Relaxed structures from a DFT study of one Ar atom in hydrogenated amorphous silicon, with 10% H (modelled as H12Si108)

They can include metastable forms, forms that only their symmetry keeps from distorting, and reference structures, such as a clean host or a free molecule. Many lattices were held, and may come from another functional. Learned potentials proposed many of the starting structures, and made any amorphous part.

A cell of the film with one added Ar (1 Ar, 12 H and 108 Si atoms), relaxed in r2SCAN+rVV10:
121
Lattice="13.2892 -0.4095 0.0703 -0.408 13.0607 -0.1195 0.0644 -0.1199 13.4596" pbc="T T T"
Si 1.004 12.867 -0.014
Si 10.6 8.296 0.422
Si 4.318 8.366 0.398
Si 9.891 10.553 0.352
Si 4.527 11.737 0.454
Si 6.633 12.684 0.47
Si 1.467 3.196 0.793
Si 8.9 6.661 0.799
Si 7.591 10.557 0.771
Si 3.586 0.492 0.878
Si 9.894 2.316 0.92
Si 4.284 6.097 0.98
Si 7.545 1.922 1.176
Si 10.236 4.644 1.44
Si 12.63 4.773 1.449
Si 0.437 1.25 1.66
Si 1.469 9.91 1.937
Si 3.85 10.068 1.969
Si 11.444 1.031 2.166
Si 10.738 11.727 2.203
Si 11.56 8.353 2.528
Si 2.125 4.016 2.895
Si 7.927 7.368 2.857
Si 12.615 10.396 2.856
Si 6.372 3.142 3.017
Si 3.209 6.075 3.02
Si 12.851 6.479 3.028
Si 7.427 9.8 2.977
Si 1.665 7.845 3.129
Si 3.73 0.543 3.219
Si 4.063 2.801 3.659
Si 1.492 0.592 3.766
Si 10.147 4.237 3.785
Si 5.257 10.064 3.848
Si 6.804 5.441 3.868
Si 9.153 11.252 3.919
Si 11.522 2.364 4.119
Si 9.869 7.873 4.073
Si 0.403 3.54 4.526
Si 4.256 12.044 4.648
Si 11.202 6.075 4.716
Si 0.018 11.871 4.691
Si 4.77 6.199 4.812
Si 7.298 2.151 5.013
H 2.976 11.348 5.038
Si 8.803 0.185 5.245
Si 8.306 4.264 5.24
Si 2.276 8.467 5.319
Si 4.72 8.45 5.483
Si 9.893 9.666 5.52
Si 1.346 1.809 5.81
Si 13.128 4.996 5.85
Si 10.859 1.113 5.979
Si 3.584 2.925 6.013
Si 0.862 10.17 6.001
Si 12.748 -0.219 6.562
Si 3.532 5.224 6.601
Si 1.639 6.603 6.57
Si 5.424 -0.2 6.846
Si 5.686 2.081 6.8
Si 7.985 10.049 6.823
Si 11.923 9.391 6.869
Si 11.261 5.585 7.04
Si 7.267 12.296 6.956
Si 8.97 5.146 7.327
Si 6.259 8.56 7.412
Si 1.739 10.972 7.977
Si 10.423 1.752 8.181
Si 11.918 7.471 8.203
Si 11.739 11.263 8.237
H 0.931 12.189 8.3
Si 7.461 6.683 8.418
Si 3.884 11.739 8.436
Si 9.454 10.868 8.466
Si 0.835 7.339 8.62
Si 9.101 -0.033 8.862
Si 6.73 2.713 8.863
Si 8.949 3.423 8.914
H 11.657 1.674 9.01
Ar 0.553 3.554 9.007
Si 3.903 5.378 8.95
Si 5.268 9.939 9.059
Si 6.127 4.941 9.347
H 3.147 4.17 9.378
Si 1.583 9.28 9.595
H 0.805 6.264 9.656
H 3.316 2.409 10.007
H 11.178 5.323 10.031
Si 10.954 6.796 10.228
Si 8.733 7.453 10.337
Si 8.906 9.795 10.424
Si 3.704 9.043 10.472
Si 2.939 12.511 10.542
Si 12.298 11.233 10.572
H 0.855 1.471 10.851
Si 6.239 1.65 10.933
Si 3.808 6.793 10.898
Si 6.686 10.445 10.864
Si 3.942 1.638 11.117
Si 1.124 0.059 11.248
Si 9.405 0.053 11.2
Si 9.08 3.721 11.31
Si 0.069 9.724 11.331
Si 5.79 5.7 11.511
Si 6.799 12.7 11.6
Si 10.248 11.236 11.671
H 11.856 2.038 11.823
H 9.684 4.999 11.778
H 0.361 5.253 11.823
Si 10.383 1.962 12.088
Si 3.459 10.76 12.054
Si 12.117 7.505 12.152
Si 7.566 7.001 12.364
Si 7.185 3.023 12.628
Si 6.391 9.033 12.766
Si 0.278 6.247 12.947
H 0.843 3.567 13.026
Si 2.65 6.769 12.957
Si 1.381 10.441 13.148
Si 5.244 4.204 13.214
Si 3.64 2.465 13.274

A cell of the film with one added Ar (1 Ar, 12 H and 108 Si atoms), relaxed in r2SCAN+rVV10:
121
Lattice="13.2892 -0.4095 0.0703 -0.408 13.0607 -0.1195 0.0644 -0.1199 13.4596" pbc="T T T"
Si 1.045 12.745 0.045
Si 6.719 12.588 0.4
Si 10.718 8.284 0.535
Si 10.078 10.61 0.485
Si 4.631 11.555 0.452
Si 8.99 6.579 0.649
Si 1.637 3.023 0.814
Si 7.777 10.518 0.765
Si 9.897 2.312 0.937
Si 4.251 6.029 0.926
Si 2.226 8.719 0.93
Si 3.638 0.288 0.996
Si 5.619 7.949 1.071
Si 7.569 1.797 1.232
Si 10.204 4.619 1.397
Si 12.554 4.783 1.499
Si 0.471 1.177 1.7
Si 4.245 9.648 1.783
Si 11.52 1.194 2.222
Si 7.466 7.08 2.378
Si 10.256 12.077 2.365
Ar 1.349 10.874 2.71
Si 11.315 8.431 2.809
Si 2.148 3.91 2.913
Si 3.194 5.965 3.015
Si 1.679 7.749 3.03
Si 6.334 2.996 3.06
Si 7.456 10.297 3.121
Si 12.825 6.346 3.205
Si 3.627 0.478 3.336
Si 8.112 12.469 3.253
Si 4.045 2.706 3.721
Si 10.098 4.439 3.74
Si 6.713 5.297 3.736
Si 9.027 8.388 3.679
Si 1.375 0.646 3.893
Si 5.226 10.088 3.853
Si 11.234 10.611 3.901
Si 11.558 2.586 4.138
Si 10.6 6.665 4.46
Si 0.444 3.623 4.584
Si 4.201 12.018 4.732
Si 4.769 6.169 4.78
Si -0.201 11.998 4.868
Si 7.25 2.339 5.174
Si 8.279 4.419 5.217
Si 2.289 8.547 5.19
H 2.933 11.368 5.222
Si 8.763 0.515 5.395
Si 13.072 5.323 5.388
Si 4.759 8.438 5.425
Si 9.906 9.613 5.565
Si 1.317 1.905 5.924
Si 10.895 1.323 6.016
Si 0.768 10.158 5.974
Si 3.553 2.966 6.065
Si 1.628 6.654 6.378
Si 3.504 5.279 6.585
Si 11.171 6.014 6.635
Si 12.734 -0.054 6.733
Si 8.032 10.256 6.791
Si 5.422 -0.166 6.89
Si 5.616 2.136 6.889
Si 11.9 9.309 6.982
Si 7.288 12.465 7.032
Si 9.021 5.268 7.268
Si 6.339 8.642 7.319
Si 1.763 10.852 7.947
Si 10.496 1.891 8.236
Si 7.469 6.733 8.329
Si 12.02 7.406 8.267
Si 11.759 11.282 8.263
Si 3.895 11.681 8.428
H 0.936 12.031 8.361
Si 0.927 7.203 8.51
Si 9.477 10.922 8.505
Si 9.206 0.053 8.917
Si 6.751 2.796 8.877
Si 8.975 3.53 8.894
H 11.762 1.939 9.033
Si 3.848 5.407 8.967
Si 5.316 9.889 9.048
Si 6.102 5.017 9.308
H 3.095 4.175 9.358
H 0.929 6.033 9.444
Si 1.652 9.129 9.546
H 3.356 2.432 10.098
H 11.243 5.219 10.059
Si 11.028 6.692 10.242
Si 8.834 7.418 10.186
Si 8.986 9.755 10.433
Si 3.764 8.99 10.486
Si 2.987 12.473 10.514
Si 12.348 11.164 10.583
Si 6.757 10.389 10.847
H 0.881 1.403 10.946
Si 6.322 1.645 10.915
Si 3.821 6.764 11.001
Si 4.025 1.573 11.115
Si 9.493 0.008 11.245
Si 1.177 -0.022 11.293
Si 9.091 3.706 11.312
Si 0.127 9.623 11.254
Si 5.822 5.644 11.523
Si 6.856 12.661 11.533
Si 10.324 11.172 11.732
H 9.768 4.933 11.817
H 0.083 5.011 11.81
H 11.87 2.041 11.865
Si 3.516 10.743 12.018
Si 10.398 1.942 12.119
Si 7.742 6.888 12.181
Si 12.181 7.438 12.187
Si 7.237 2.974 12.68
Si 6.747 8.922 12.75
Si 0.214 6.023 12.904
Si 2.518 6.661 13.008
Si 1.426 10.33 13.06
H 0.92 3.562 13.197
Si 5.269 4.102 13.244
Si 3.758 2.259 13.316

A cell of the film with one added Ar (1 Ar, 12 H and 108 Si atoms), relaxed in r2SCAN+rVV10:
121
Lattice="13.2892 -0.4095 0.0703 -0.408 13.0607 -0.1195 0.0644 -0.1199 13.4596" pbc="T T T"
Si 1.045 12.834 -0.028
Si 9.99 10.664 0.348
Si 4.328 8.363 0.394
Si 10.688 8.407 0.385
Si 4.596 11.719 0.425
Si 6.727 12.604 0.46
Si 8.415 7.908 0.658
Si 3.641 0.468 0.845
Si 1.564 3.081 0.805
Si 7.679 10.365 0.768
Si 9.96 2.057 0.894
Si 4.295 6.066 0.933
Ar 8.285 5.029 0.969
Si 7.543 1.858 1.138
Si 12.867 4.979 1.474
Si 0.5 1.174 1.693
Si 10.839 4.074 1.664
Si 1.491 9.924 1.927
Si 3.872 10.084 1.954
Si 11.518 0.956 2.245
Si 10.796 11.703 2.267
Si 11.551 8.362 2.525
Si 2.126 4.01 2.898
Si 7.838 7.505 2.939
Si 12.644 10.375 2.892
Si 6.374 3.151 3.015
Si 3.235 6.063 2.988
Si 12.911 6.588 3.119
Si 1.747 7.878 3.128
Si 7.4 9.907 3.065
Si 3.772 0.555 3.188
Si 4.082 2.813 3.655
Si 1.554 0.552 3.791
Si 10.29 4.16 3.921
Si 6.807 5.468 3.901
Si 5.224 10.118 3.869
Si 9.176 11.273 3.96
Si 9.859 7.843 4.058
Si 11.609 2.271 4.214
Si 0.478 3.455 4.59
Si 11.281 6.083 4.73
Si 0.049 11.865 4.716
Si 4.232 12.078 4.664
Si 4.773 6.206 4.811
Si 7.333 2.157 4.993
H 2.937 11.422 5.065
Si 8.334 4.27 5.219
Si 8.828 0.207 5.254
Si 2.293 8.468 5.328
Si 4.723 8.464 5.474
Si 9.909 9.636 5.522
Si -0.125 5.324 5.818
Si 1.432 1.721 5.861
Si 10.895 1.048 6.039
Si 3.613 2.922 6.007
Si 0.851 10.133 5.998
Si 12.791 -0.246 6.611
Si 3.525 5.22 6.575
Si 1.639 6.596 6.555
Si 5.438 -0.178 6.845
Si 5.721 2.096 6.766
Si 8.009 10.064 6.812
Si 11.924 9.373 6.881
Si 11.292 5.603 7.037
Si 7.285 12.315 6.957
Si 8.996 5.16 7.303
Si 6.27 8.577 7.37
Si 1.736 10.941 7.956
Si 10.498 1.806 8.191
Si 11.944 7.462 8.221
Si 11.777 11.248 8.248
H 0.917 12.143 8.304
Si 7.446 6.687 8.353
Si 9.48 10.916 8.435
Si 3.865 11.742 8.395
Si 0.857 7.304 8.622
Si 9.14 0.022 8.829
Si 6.76 2.715 8.816
Si 8.975 3.438 8.898
Si 3.866 5.337 8.912
H 11.756 1.797 9.004
Si 5.269 9.961 8.992
H 3.039 4.161 9.321
Si 6.109 4.924 9.29
H 0.796 6.19 9.62
Si 1.603 9.256 9.581
H 3.281 2.368 9.933
H 11.13 5.315 10.046
Si 10.925 6.792 10.218
Si 8.716 7.511 10.232
Si 3.738 9.039 10.432
Si 8.899 9.846 10.384
Si 2.927 12.467 10.517
Si 12.309 11.216 10.574
H 0.866 1.457 10.819
Si 6.213 1.615 10.84
Si 3.8 6.78 10.829
Si 6.687 10.543 10.76
Si 3.92 1.6 11.036
Si 1.127 0.045 11.239
Si 9.41 0.086 11.15
Si 9.069 3.705 11.298
Si 0.098 9.709 11.311
Si 5.751 5.667 11.449
Si 10.247 11.278 11.646
Si 6.806 12.733 11.584
H 11.895 2.047 11.775
H 9.579 5.016 11.789
H 0.382 5.199 11.811
Si 3.488 10.735 12.039
Si 10.427 1.963 12.052
Si 7.416 7.147 12.146
Si 12.125 7.494 12.116
Si 7.161 2.915 12.538
Si 6.274 9.148 12.625
Si 0.358 6.268 12.859
Si 2.691 6.794 12.906
Si 1.41 10.408 13.13
Si 3.663 2.426 13.196
H 0.71 3.533 13.242
Si 5.258 4.167 13.159

A cell of the film with one added Ar (1 Ar, 12 H and 108 Si atoms), relaxed in r2SCAN+rVV10:
121
Lattice="13.2892 -0.4095 0.0703 -0.408 13.0607 -0.1195 0.0644 -0.1199 13.4596" pbc="T T T"
Si 0.976 12.883 0.02
Si 4.29 8.383 0.432
Si 9.864 10.57 0.387
Si 10.573 8.313 0.457
Si 4.5 11.753 0.488
Si 6.605 12.701 0.504
Si 1.445 3.208 0.825
Si 8.872 6.679 0.834
Si 7.564 10.575 0.805
Si 3.558 0.507 0.913
Si 9.867 2.334 0.955
Si 4.256 6.113 1.014
Si 7.517 1.939 1.211
Si 10.207 4.662 1.476
Si 12.6 4.791 1.486
Si 0.41 1.267 1.694
Si 1.44 9.926 1.972
Si 3.822 10.084 2.003
Si 11.417 1.05 2.2
Si 10.711 11.746 2.238
Si 11.533 8.37 2.565
Si 2.097 4.033 2.925
Si 7.897 7.386 2.891
Si 12.586 10.414 2.89
Si 7.399 9.819 3.011
Si 6.344 3.159 3.052
Si 3.181 6.092 3.054
Si 12.822 6.495 3.067
Si 1.636 7.862 3.164
Si 3.702 0.56 3.253
Si 4.034 2.818 3.693
Si 1.464 0.609 3.799
Si 10.118 4.254 3.819
Si 6.776 5.458 3.902
Si 5.229 10.082 3.882
Si 9.126 11.271 3.953
Si 9.839 7.893 4.108
Si 11.495 2.382 4.153
Si 0.376 3.559 4.554
Si -0.01 11.888 4.726
Si 4.227 12.061 4.683
Si 11.166 6.094 4.753
Si 4.742 6.214 4.847
Si 7.268 2.169 5.048
H 2.948 11.366 5.073
Si 8.776 0.203 5.28
Si 8.278 4.281 5.275
Si 2.25 8.485 5.353
Si 4.694 8.466 5.517
Si 9.865 9.686 5.555
Si 1.318 1.829 5.84
Si 13.102 5.019 5.873
Si 10.833 1.131 6.014
Si 3.555 2.942 6.047
Si 0.835 10.186 6.034
Si 12.722 -0.199 6.596
Si 3.503 5.24 6.637
Si 1.611 6.621 6.604
Si 5.656 2.098 6.835
Si 5.396 -0.183 6.881
Si 11.896 9.408 6.903
Si 7.959 10.069 6.859
Si 7.239 12.314 6.991
Si 11.236 5.599 7.073
Si 8.945 5.162 7.362
Si 6.234 8.578 7.446
Si 1.711 10.988 8.011
Si 10.396 1.769 8.216
Si 11.888 7.487 8.236
Si 11.711 11.281 8.271
H 0.905 12.206 8.333
Si 7.437 6.702 8.452
Si 9.427 10.886 8.502
Si 3.857 11.753 8.47
Si 0.806 7.354 8.654
Si 9.074 -0.015 8.897
Si 6.702 2.732 8.897
Si 8.922 3.439 8.949
H 11.631 1.694 9.046
Ar 0.552 3.552 8.985
Si 3.877 5.394 8.985
Si 5.24 9.954 9.094
H 3.13 4.181 9.416
Si 6.102 4.961 9.381
Si 1.554 9.296 9.629
H 0.775 6.277 9.687
H 3.286 2.423 10.04
H 11.15 5.34 10.067
Si 10.927 6.813 10.263
Si 8.706 7.47 10.372
Si 3.675 9.057 10.506
Si 8.879 9.812 10.46
Si 12.27 11.249 10.606
Si 2.912 12.525 10.576
H 0.828 1.486 10.882
Si 3.778 6.808 10.934
Si 6.659 10.462 10.898
Si 6.212 1.668 10.966
Si 3.914 1.653 11.15
Si 9.377 0.07 11.236
Si 1.097 0.074 11.281
Si 9.052 3.738 11.345
Si 0.041 9.741 11.365
Si 5.762 5.718 11.545
Si 6.77 12.717 11.634
Si 10.221 11.254 11.707
H 9.655 5.017 11.813
H 11.827 2.054 11.858
H 0.33 5.269 11.861
Si 10.354 1.978 12.123
Si 3.431 10.774 12.089
Si 12.089 7.521 12.188
Si 7.538 7.018 12.399
Si 7.157 3.039 12.662
Si 6.363 9.051 12.8
Si 0.249 6.264 12.985
Si 2.621 6.785 12.993
H 0.814 3.588 13.066
Si 5.216 4.221 13.248
Si 1.353 10.457 13.183
Si 3.615 2.479 13.307

A cell of the film (12 H and 108 Si atoms), relaxed in r2SCAN+rVV10:
120
Lattice="13.2892 -0.4095 0.0703 -0.408 13.0607 -0.1195 0.0644 -0.1199 13.4596" pbc="T T T"
Si 1.004 12.877 -0.022
Si 10.599 8.295 0.425
Si 4.319 8.366 0.399
Si 9.893 10.551 0.356
Si 4.529 11.737 0.449
Si 6.636 12.681 0.469
Si 1.48 3.191 0.797
Si 8.9 6.66 0.8
Si 7.593 10.555 0.774
Si 3.587 0.49 0.881
Si 9.896 2.318 0.925
Si 4.284 6.096 0.98
Si 7.548 1.92 1.178
Si 10.235 4.646 1.444
Si 12.628 4.78 1.45
Si 0.442 1.25 1.664
Si 1.47 9.915 1.935
Si 3.852 10.069 1.967
Si 11.448 1.032 2.165
Si 10.74 11.729 2.207
Si 11.561 8.355 2.532
Si 2.127 4.018 2.899
Si 7.93 7.368 2.86
Si 12.616 10.398 2.858
Si 6.374 3.14 3.019
Si 3.211 6.077 3.02
Si 12.851 6.481 3.03
Si 7.431 9.801 2.981
Si 1.666 7.846 3.123
Si 3.732 0.542 3.223
Si 4.064 2.801 3.66
Si 1.495 0.594 3.775
Si 10.15 4.236 3.788
Si 5.26 10.066 3.846
Si 6.808 5.439 3.867
Si 9.157 11.255 3.925
Si 11.527 2.364 4.116
Si 9.872 7.87 4.08
Si 0.404 3.537 4.528
Si 11.209 6.071 4.718
Si 0.021 11.87 4.695
Si 4.267 12.046 4.654
Si 4.775 6.201 4.81
Si 7.299 2.149 5.015
H 2.987 11.353 5.049
Si 8.307 4.262 5.241
Si 8.81 0.19 5.252
Si 2.277 8.466 5.311
Si 4.722 8.453 5.481
Si 9.894 9.666 5.526
Si 1.348 1.813 5.823
Si 13.127 4.983 5.864
Si 10.866 1.12 5.98
Si 3.588 2.928 6.015
Si 0.864 10.164 5.998
Si 12.75 -0.221 6.565
Si 3.536 5.228 6.596
Si 1.638 6.601 6.559
Si 5.687 2.077 6.801
Si 7.989 10.057 6.832
Si 5.437 -0.204 6.855
Si 11.929 9.384 6.868
Si 11.254 5.582 7.045
Si 7.289 12.312 6.978
Si 8.958 5.149 7.33
Si 6.257 8.566 7.413
Si 1.742 10.943 7.982
Si 10.47 1.79 8.181
Si 11.918 7.466 8.205
Si 11.747 11.256 8.238
H 0.923 12.151 8.313
Si 7.432 6.672 8.421
Si 3.881 11.734 8.437
Si 9.464 10.867 8.472
Si 0.83 7.303 8.618
Si 9.157 -0.016 8.869
Si 6.737 2.702 8.864
Si 8.952 3.425 8.914
H 11.748 1.818 8.96
Si 3.857 5.36 8.955
Si 5.266 9.938 9.063
H 2.995 4.198 9.332
Si 6.09 4.916 9.351
H 0.778 6.179 9.605
Si 1.583 9.245 9.6
H 3.334 2.421 10.008
H 11.173 5.322 10.032
Si 10.947 6.794 10.228
Si 8.722 7.446 10.332
Si 8.907 9.791 10.426
Si 3.706 9.036 10.477
Si 2.938 12.515 10.538
Si 12.303 11.23 10.572
H 0.855 1.479 10.806
Si 6.247 1.644 10.936
Si 3.807 6.786 10.9
Si 6.689 10.443 10.865
Si 3.95 1.639 11.116
Si 1.124 0.071 11.235
Si 9.417 0.051 11.208
Si 9.083 3.719 11.311
Si 0.071 9.72 11.329
Si 5.788 5.693 11.513
Si 6.808 12.696 11.599
Si 10.254 11.229 11.675
H 11.859 2.04 11.833
H 9.687 4.997 11.783
H 0.362 5.253 11.823
Si 10.387 1.962 12.096
Si 3.455 10.761 12.051
Si 12.112 7.505 12.152
Si 7.563 6.996 12.364
Si 7.189 3.021 12.63
Si 6.392 9.031 12.767
Si 0.276 6.248 12.946
H 0.845 3.576 13.044
Si 2.649 6.77 12.96
Si 1.378 10.447 13.145
Si 5.248 4.202 13.22
Si 3.648 2.461 13.275
